Relaxed crystal structures

Ti3C (P63/mcm), relaxed in r2SCAN:
{"group": "P6_3/mcm", "cell": {"a": 5.155, "c": 5.094}, "sites": [["Ti", "6g", 0.3221, 0, 0.25], ["C", "2b", 0, 0, 0]]}

Ti3C (R-3), relaxed in r2SCAN:
{"group": "R-3", "cell": {"a": 5.257, "c": 14.558}, "sites": [["Ti", "18f", 0.3413, -0.0014, 0.0821], ["C", "6c", 0, 0, 0.332]]}

Ti3C (C2/m), relaxed in r2SCAN:
{"group": "C2/m", "cell": {"a": 5.325, "b": 9.033, "c": 5.203, "beta": 111.81}, "sites": [["Ti", "4i", 0.2431, 0, 0.2558], ["Ti", "8j", 0.257, 0.3291, 0.2397], ["C", "4g", 0, 0.1662, 0]]}

Ti3C (P-3m1), relaxed in r2SCAN:
{"group": "P-3m1", "cell": {"a": 3.045, "c": 7.213}, "sites": [["Ti", "2d", "1/3", "2/3", 0.1605], ["Ti", "1b", 0, 0, 0.5], ["C", "1a", 0, 0, 0]]}

Ti3C (P63/mmc), relaxed in r2SCAN:
{"group": "P6_3/mmc", "cell": {"a": 3.038, "c": 14.319}, "sites": [["Ti", "4f", "1/3", "2/3", 0.0815], ["Ti", "2b", 0, 0, 0.25], ["C", "2a", 0, 0, 0]]}

Ti3C (Cm), relaxed in r2SCAN:
{"group": "Cm", "cell": {"a": 5.256, "b": 9.089, "c": 45.094, "beta": 90.35}, "sites": [["Ti", "2a", 0, 0, 0], ["Ti", "4b", -0.0013, 0.3338, 0.0018], ["Ti", "2a", 0.3221, 0, 0.0539], ["Ti", "4b", 0.3415, 0.3395, 0.0538], ["Ti", "2a", 0.6821, 0, 0.1118], ["Ti", "4b", 0.6628, 0.3396, 0.1127], ["Ti", "2a", -0.0077, 0, 0.1655], ["Ti", "4b", 0.0118, 0.3395, 0.1646], ["Ti", "2a", 0.3502, 0, 0.2225], ["Ti", "4b", 0.3307, 0.3396, 0.2235], ["Ti", "2a", 0.6601, 0, 0.2763], ["Ti", "4b", 0.6798, 0.3395, 0.2754], ["Ti", "2a", 0.018, 0, 0.3334], ["Ti", "4b", -0.0016, 0.3394, 0.3343], ["Ti", "2a", 0.3283, 0, 0.3871], ["Ti", "4b", 0.3473, 0.3397, 0.3863], ["Ti", "2a", 0.6888, 0, 0.4449], ["Ti", "4b", 0.6696, 0.34, 0.445], ["Ti", "2a", 0.0097, 0, 0.4984], ["Ti", "4b", 0.0127, 0.3326, 0.4963], ["Ti", "2a", 0.367, 0, 0.5498], ["Ti", "4b", 0.334, 0.3218, 0.5512], ["Ti", "2a", 0.0295, 0, 0.5976], ["Ti", "4b", 0.0041, 0.3424, 0.601], ["Ti", "2a", 0.3236, 0, 0.6523], ["Ti", "4b", 0.3568, 0.3442, 0.6486], ["Ti", "2a", -0.0167, 0, 0.7022], ["Ti", "4b", 0.0262, 0.3189, 0.6978], ["Ti", "2a", 0.3627, 0, 0.7461], ["Ti", "4b", 0.3182, 0.3184, 0.7503], ["Ti", "2a", 0.0184, 0, 0.7959], ["Ti", "4b", -0.0117, 0.3435, 0.8], ["Ti", "2a", 0.3113, 0, 0.8498], ["Ti", "4b", 0.3429, 0.3441, 0.8473], ["Ti", "2a", -0.0141, 0, 0.9004], ["Ti", "4b", 0.0067, 0.3258, 0.897], ["Ti", "2a", 0.3521, 0, 0.9468], ["Ti", "4b", 0.3198, 0.3229, 0.9482], ["C", "2a", 0.6671, 0, 0.0278], ["C", "4b", 0.667, 0.3332, 0.0278], ["C", "2a", 0.0029, 0, 0.0831], ["C", "2a", 0.3373, 0, 0.1386], ["C", "4b", 0.3373, 0.3328, 0.1386], ["C", "2a", 0.6712, 0, 0.194], ["C", "2a", 0.0052, 0, 0.2494], ["C", "4b", 0.0052, 0.3327, 0.2494], ["C", "2a", 0.3391, 0, 0.3049], ["C", "2a", 0.673, 0, 0.3603], ["C", "4b", 0.6728, 0.3328, 0.3603], ["C", "2a", 0.0076, 0, 0.4156], ["C", "2a", 0.3443, 0, 0.4713], ["C", "4b", 0.3437, 0.3331, 0.4711]]}

Ti3C (Fddd), relaxed in r2SCAN:
{"group": "Fddd", "origin": 2, "cell": {"a": 8.797, "b": 5.873, "c": 18.053}, "sites": [["Ti", "16f", 0.125, 0.3756, 0.125], ["Ti", "32h", 0.1357, 0.3744, 0.4607], ["C", "16g", 0.125, 0.125, 0.7078]]}

Ti3C (P3m1), relaxed in r2SCAN:
{"group": "P3m1", "cell": {"a": 6.053, "c": 36.178}, "sites": [["Ti", "1a", 0, 0, 0], ["Ti", "3d", 0.4951, 0.5049, -0.0018], ["Ti", "1b", "1/3", "2/3", 0.0641], ["Ti", "3d", 0.8411, 0.1589, 0.0661], ["Ti", "1c", "2/3", "1/3", 0.1383], ["Ti", "3d", 0.1589, 0.8411, 0.1369], ["Ti", "1a", 0, 0, 0.2023], ["Ti", "3d", 0.5079, 0.4921, 0.204], ["Ti", "1b", "1/3", "2/3", 0.2765], ["Ti", "3d", 0.8256, 0.1744, 0.2747], ["Ti", "1c", "2/3", "1/3", 0.3402], ["Ti", "3d", 0.1745, 0.8255, 0.3421], ["Ti", "1a", 0, 0, 0.4146], ["Ti", "3d", 0.4923, 0.5077, 0.4126], ["Ti", "1b", "1/3", "2/3", 0.478], ["Ti", "3d", 0.8409, 0.1591, 0.4801], ["Ti", "1c", "2/3", "1/3", 0.5523], ["Ti", "3d", 0.1619, 0.8381, 0.5515], ["Ti", "1a", 0, 0, 0.6169], ["Ti", "3d", 0.4984, 0.5016, 0.616], ["Ti", "1b", "1/3", "2/3", 0.6837], ["Ti", "3d", 0.8335, 0.1665, 0.6838], ["Ti", "1a", 0, 0, 0.7452], ["Ti", "3d", 0.5001, 0.4999, 0.7452], ["Ti", "1b", "1/3", "2/3", 0.8084], ["Ti", "3d", 0.8332, 0.1668, 0.8082], ["Ti", "1a", 0, 0, 0.8712], ["Ti", "3d", 0.5003, 0.4997, 0.871], ["Ti", "1b", "1/3", "2/3", 0.9333], ["Ti", "3d", 0.8334, 0.1666, 0.9331], ["C", "3d", 0.1676, 0.8324, 0.0328], ["C", "1a", 0, 0, 0.1014], ["C", "3d", 0.8333, 0.1667, 0.1704], ["C", "1c", "2/3", "1/3", 0.2394], ["C", "3d", 0.5, 0.5, 0.3084], ["C", "1b", "1/3", "2/3", 0.3774], ["C", "3d", 0.1667, 0.8333, 0.4464], ["C", "1a", 0, 0, 0.515], ["C", "1b", "1/3", "2/3", 0.5832], ["C", "3d", 0.8326, 0.1674, 0.5844]]}

Ti3C (P-3m1), relaxed in r2SCAN:
{"group": "P-3m1", "cell": {"a": 3.037, "c": 57.384}, "sites": [["Ti", "2c", 0, 0, 0.1076], ["Ti", "2d", "1/3", "2/3", 0.0226], ["Ti", "2d", "1/3", "2/3", 0.1931], ["Ti", "2d", "1/3", "2/3", 0.2791], ["Ti", "2d", "1/3", "2/3", 0.3624], ["Ti", "2d", "1/3", "2/3", 0.4409], ["Ti", "2d", "1/3", "2/3", 0.5197], ["Ti", "2d", "1/3", "2/3", 0.5987], ["Ti", "2d", "1/3", "2/3", 0.6799], ["Ti", "2d", "1/3", "2/3", 0.7662], ["Ti", "2d", "1/3", "2/3", 0.852], ["Ti", "2d", "1/3", "2/3", 0.9371], ["C", "2c", 0, 0, 0.0429], ["C", "2c", 0, 0, 0.2135], ["C", "2c", 0, 0, 0.2993], ["C", "2d", "1/3", "2/3", 0.1283]]}
